Relaxed surfaces of Ti8O15 (C2/m)

Miller indices refer to the conventional cell with roughly a = 10.2 Å, b = 3.8 Å, c = 13.6 Å, beta = 104.6°. A slab's termination, or an adsorbate's site, needn't be the most stable one. Unless it was free, the lattice is the bulk crystal's, which may come from another functional.

A (001) slab (15 O and 8 Ti atoms), relaxed in RPBE:
23
Lattice="3.8093 0 0 -1.9046 5.1446 0 0 0 27.2823" pbc="T T F"
O 1.905 4.34 7.395
O 0 2.207 8.029
Ti 1.905 2.729 8.298
Ti 0 0.373 8.811
O 1.905 0.757 8.853
O 1.905 3.662 9.817
O 0 0.804 10.953
Ti 1.905 4.217 11.806
O 0 3.73 11.862
Ti 0 1.788 12.586
O 1.905 2.202 12.758
O 0 0 13.641
O 0 2.943 14.524
Ti 1.905 3.357 14.697
O 1.905 1.414 15.42
Ti 0 0.928 15.476
O 1.905 4.341 16.329
O 0 1.482 17.465
O 0 4.387 18.43
Ti 1.905 4.772 18.471
Ti 0 2.416 18.984
O 1.905 2.937 19.253
O 0 0.805 19.887

A (001) slab with F added as an adsorbate (1 F, 45 O and 24 Ti atoms), relaxed in RPBE with the first 36 atoms held:
70
Lattice="-5.7139 5.1446 0 -5.7139 -5.1446 0 0 0 27.2823" pbc="T T F"
O -7.619 -0.805 6.145
O -3.809 -0.805 6.145
O -5.714 4.34 6.145
O -5.714 -2.937 6.779
O -7.619 2.207 6.779
O -3.809 2.207 6.779
Ti -7.619 -2.416 7.048
Ti -3.809 -2.416 7.048
Ti -5.714 2.729 7.048
Ti -5.714 -4.772 7.561
Ti -7.619 0.373 7.561
Ti -3.809 0.373 7.561
O -9.523 0.757 7.603
O -5.714 0.757 7.603
O -1.905 0.757 7.603
O -7.619 -1.482 8.567
O -3.809 -1.482 8.567
O -5.714 3.662 8.567
O -5.714 -4.341 9.703
O -7.619 0.804 9.703
O -3.809 0.804 9.703
O -9.523 -1.414 10.612
O -5.714 -1.414 10.612
O -1.905 -1.414 10.612
Ti -7.619 -0.928 10.556
Ti -3.809 -0.928 10.556
Ti -5.714 4.217 10.556
Ti -5.714 -3.357 11.336
Ti -7.619 1.788 11.336
Ti -3.809 1.788 11.336
O -7.619 -2.943 11.508
O -3.809 -2.943 11.508
O -5.714 2.202 11.508
O -7.619 0 12.391
O -3.809 0 12.391
O 0 0 12.391
O -5.714 -2.309 13.308
O -7.619 2.954 13.274
O -3.809 2.954 13.274
Ti -7.635 -1.78 13.441
Ti -3.792 -1.78 13.441
Ti -5.714 3.359 13.468
O -5.714 1.463 14.162
Ti -7.632 0.934 14.263
Ti -3.796 0.934 14.263
O -9.503 1.454 14.254
O -1.925 1.454 14.254
Ti -5.714 -4.029 14.618
O -5.714 4.412 14.996
O -7.596 -0.802 15.079
O -3.832 -0.802 15.079
O -7.563 1.475 16.23
O -3.864 1.475 16.23
O -5.714 -3.654 16.362
O -9.543 -0.742 17.175
O -1.885 -0.742 17.175
Ti -7.621 -0.391 17.246
Ti -3.807 -0.391 17.246
O -5.714 -0.816 17.269
Ti -5.714 4.857 17.359
Ti -7.591 2.417 17.759
Ti -3.837 2.417 17.759
O -7.671 -2.206 18.049
O -3.757 -2.206 18.049
O -5.714 2.96 18.073
Ti -5.714 -2.536 18.384
O -7.623 0.794 18.643
O -3.805 0.794 18.643
O -5.714 -4.366 18.798
F -5.714 -1.88 20.032

A (001) slab (45 O and 24 Ti atoms), relaxed in RPBE with the first 36 atoms held:
69
Lattice="-5.7139 5.1446 0 -5.7139 -5.1446 0 0 0 27.2823" pbc="T T F"
O -7.619 -0.805 6.145
O -3.809 -0.805 6.145
O -5.714 4.34 6.145
O -5.714 -2.937 6.779
O -7.619 2.207 6.779
O -3.809 2.207 6.779
Ti -7.619 -2.416 7.048
Ti -3.809 -2.416 7.048
Ti -5.714 2.729 7.048
Ti -5.714 -4.772 7.561
Ti -7.619 0.373 7.561
Ti -3.809 0.373 7.561
O -9.523 0.757 7.603
O -5.714 0.757 7.603
O -1.905 0.757 7.603
O -7.619 -1.482 8.567
O -3.809 -1.482 8.567
O -5.714 3.662 8.567
O -5.714 -4.341 9.703
O -7.619 0.804 9.703
O -3.809 0.804 9.703
O -9.523 -1.414 10.612
O -5.714 -1.414 10.612
O -1.905 -1.414 10.612
Ti -7.619 -0.928 10.556
Ti -3.809 -0.928 10.556
Ti -5.714 4.217 10.556
Ti -5.714 -3.357 11.336
Ti -7.619 1.788 11.336
Ti -3.809 1.788 11.336
O -7.619 -2.943 11.508
O -3.809 -2.943 11.508
O -5.714 2.202 11.508
O -7.619 0 12.391
O -3.809 0 12.391
O 0 0 12.391
O -5.714 -2.201 13.275
O -7.619 2.94 13.274
O -3.809 2.94 13.274
Ti -7.619 -1.788 13.446
Ti -3.809 -1.788 13.446
Ti -5.714 3.354 13.447
Ti -5.714 -4.219 14.226
Ti -7.619 0.927 14.228
Ti -3.808 0.927 14.228
O -9.524 1.413 14.171
O -5.714 1.415 14.173
O -1.904 1.413 14.171
O -7.619 -0.806 15.079
O -3.809 -0.806 15.079
O -5.714 4.338 15.079
O -5.714 -3.666 16.218
O -7.619 1.479 16.217
O -3.809 1.479 16.217
O -9.524 -0.759 17.18
O -5.714 -0.759 17.181
O -1.904 -0.759 17.18
Ti -7.619 -0.374 17.222
Ti -3.809 -0.374 17.222
Ti -5.714 4.77 17.221
Ti -5.714 -2.731 17.737
Ti -7.618 2.414 17.737
Ti -3.809 2.414 17.737
O -7.618 -2.21 18.005
O -3.809 -2.21 18.005
O -5.714 2.935 18.004
O -5.714 -4.341 18.639
O -7.619 0.802 18.64
O -3.809 0.802 18.64
